Relaxed point defects in N9Nb2Ti7 (R-3m)

Each is one defect in a periodic cell, named by the atoms that it adds and removes. Nearby atoms may have rearranged, and its site needn't be the most stable one. Unless it was free, the lattice is the bulk crystal's, which may come from another functional.

One N vacancy (N80Nb18Ti63), relaxed in r2SCAN:
161
Lattice="4.4847 7.7676 0 4.4847 -7.7676 0 -1.4949 -16.3984 -22.6495" pbc="T T T"
N 2.99 -18.988 -22.638
N 2.99 -8.63 -22.599
Nb 2.989 -20.725 -21.246
Nb 1.485 -18.119 -21.246
Nb 4.491 -18.121 -21.246
Nb 0.027 -15.52 -21.224
Nb 2.988 -15.533 -21.249
Nb 5.949 -15.52 -21.225
Nb 1.495 -12.949 -21.249
Nb 4.481 -12.948 -21.249
Nb 2.988 -10.391 -21.225
N 2.988 -18.989 -19.903
N 1.5 -16.398 -19.905
N 4.477 -16.399 -19.906
N 0.003 -13.805 -19.905
N 2.988 -13.81 -19.892
N 5.973 -13.806 -19.905
N 1.491 -11.227 -19.906
N 4.484 -11.227 -19.905
Ti 2.988 -17.245 -18.639
Ti 1.474 -14.684 -18.633
Ti 4.503 -14.687 -18.633
Ti 0.013 -12.092 -18.639
Ti 2.986 -12.06 -18.633
Ti 5.961 -12.094 -18.641
Ti 1.462 -9.513 -18.614
Ti 4.51 -9.51 -18.619
Ti 2.988 -6.875 -18.619
N 4.48 -18.127 -17.459
N 2.988 -15.527 -17.458
N 5.979 -15.535 -17.464
N 1.501 -12.951 -17.458
N 4.477 -12.951 -17.459
N 7.473 -12.943 -17.462
N 2.989 -10.357 -17.464
N 5.981 -10.359 -17.462
N 4.484 -7.768 -17.464
Ti 4.491 -16.401 -16.223
Ti 2.99 -13.809 -16.21
Ti 5.986 -13.816 -16.222
Ti 1.496 -11.213 -16.223
Ti 4.482 -11.211 -16.222
Ti 7.475 -11.219 -16.218
Ti 2.988 -8.632 -16.244
Ti 5.969 -8.634 -16.222
Ti 4.477 -6.049 -16.222
N 2.989 -17.261 -14.994
N 1.496 -14.672 -14.992
N 4.482 -14.672 -14.992
N 0 -12.084 -14.994
N 2.989 -12.085 -14.992
N 5.978 -12.084 -14.995
N 1.498 -9.492 -14.989
N 4.479 -9.492 -14.989
N 2.988 -6.91 -14.989
Ti 2.99 -15.539 -13.767
Ti 1.492 -12.945 -13.767
Ti 4.488 -12.944 -13.767
Ti -0.004 -10.359 -13.772
Ti 2.99 -10.363 -13.78
Ti 5.983 -10.36 -13.775
Ti 1.49 -7.765 -13.78
Ti 4.488 -7.765 -13.781
Ti 2.989 -5.174 -13.775
N 2.99 -13.809 -12.555
N 1.496 -11.218 -12.553
N 4.485 -11.218 -12.553
N 0.002 -8.631 -12.553
N 2.989 -8.631 -12.555
N 5.978 -8.631 -12.553
N 1.496 -6.042 -12.553
N 4.484 -6.043 -12.553
N 2.99 -3.452 -12.548
Ti 4.483 -14.672 -11.325
Ti 2.989 -12.085 -11.325
Ti 5.978 -12.084 -11.328
Ti 1.494 -9.494 -11.321
Ti 4.486 -9.495 -11.32
Ti 7.474 -9.492 -11.329
Ti 2.989 -6.903 -11.32
Ti 5.981 -6.904 -11.324
Ti 4.486 -4.317 -11.329
N 4.485 -12.946 -10.098
N 2.989 -10.357 -10.101
N 5.981 -10.358 -10.1
N 1.494 -7.768 -10.101
N 4.486 -7.767 -10.101
N 7.474 -7.768 -10.098
N 2.99 -5.176 -10.1
N 5.978 -5.179 -10.098
N 4.483 -2.59 -10.099
Ti 4.483 -11.216 -8.884
Ti 2.99 -8.63 -8.885
Ti 5.977 -8.63 -8.884
Ti 1.497 -6.045 -8.884
Ti 4.484 -6.044 -8.884
Ti 7.475 -6.041 -8.881
Ti 2.99 -3.452 -8.885
Ti 5.985 -3.45 -8.884
Ti 4.489 -0.86 -8.884
N 4.487 -9.494 -7.661
N 2.991 -6.903 -7.661
N 5.983 -6.903 -7.661
N 1.496 -4.315 -7.662
N 4.486 -4.315 -7.663
N 7.475 -4.317 -7.662
N 2.991 -1.725 -7.663
N 5.98 -1.726 -7.661
N 4.484 0.864 -7.662
Ti 2.991 -10.356 -6.427
Ti 1.496 -7.768 -6.427
Ti 4.484 -7.768 -6.426
Ti 0 -5.179 -6.423
Ti 2.991 -5.176 -6.424
Ti 5.979 -5.178 -6.42
Ti 1.498 -2.59 -6.424
Ti 4.483 -2.59 -6.426
Ti 2.99 -0.001 -6.42
N 2.991 -8.63 -5.191
N 1.496 -6.042 -5.192
N 4.485 -6.043 -5.192
N 0 -3.451 -5.192
N 2.99 -3.452 -5.193
N 5.982 -3.451 -5.192
N 1.494 -0.862 -5.192
N 4.487 -0.861 -5.192
N 2.99 1.726 -5.195
Ti 4.489 -9.492 -4.022
Ti 2.994 -6.902 -4.022
Ti 5.985 -6.901 -4.022
Ti 1.497 -4.314 -4.025
Ti 4.486 -4.314 -4.03
Ti 7.477 -4.318 -4.024
Ti 2.991 -1.726 -4.03
Ti 5.982 -1.725 -4.028
Ti 4.484 0.866 -4.024
N 4.487 -7.767 -2.734
N 2.995 -5.18 -2.744
N 5.978 -5.18 -2.744
N 1.496 -2.584 -2.744
N 4.486 -2.588 -2.746
N 7.477 -2.585 -2.745
N 2.988 0 -2.744
N 5.985 0 -2.745
N 4.487 2.591 -2.744
Nb 4.485 -6.044 -1.383
Nb 2.992 -3.451 -1.397
Nb 5.979 -3.45 -1.398
Nb 1.493 -0.861 -1.383
Nb 4.486 -0.865 -1.398
Nb 7.478 -0.861 -1.382
Nb 2.99 1.726 -1.394
Nb 5.984 1.725 -1.395
Nb 4.486 4.32 -1.395
N 2.992 -5.168 -0.005
N 5.977 -5.168 -0.005
N 1.505 -2.592 -0.005
N 7.463 -2.593 -0.005
N 2.998 -0.008 -0.005
N 5.971 -0.009 -0.005
N 4.485 2.589 0.001
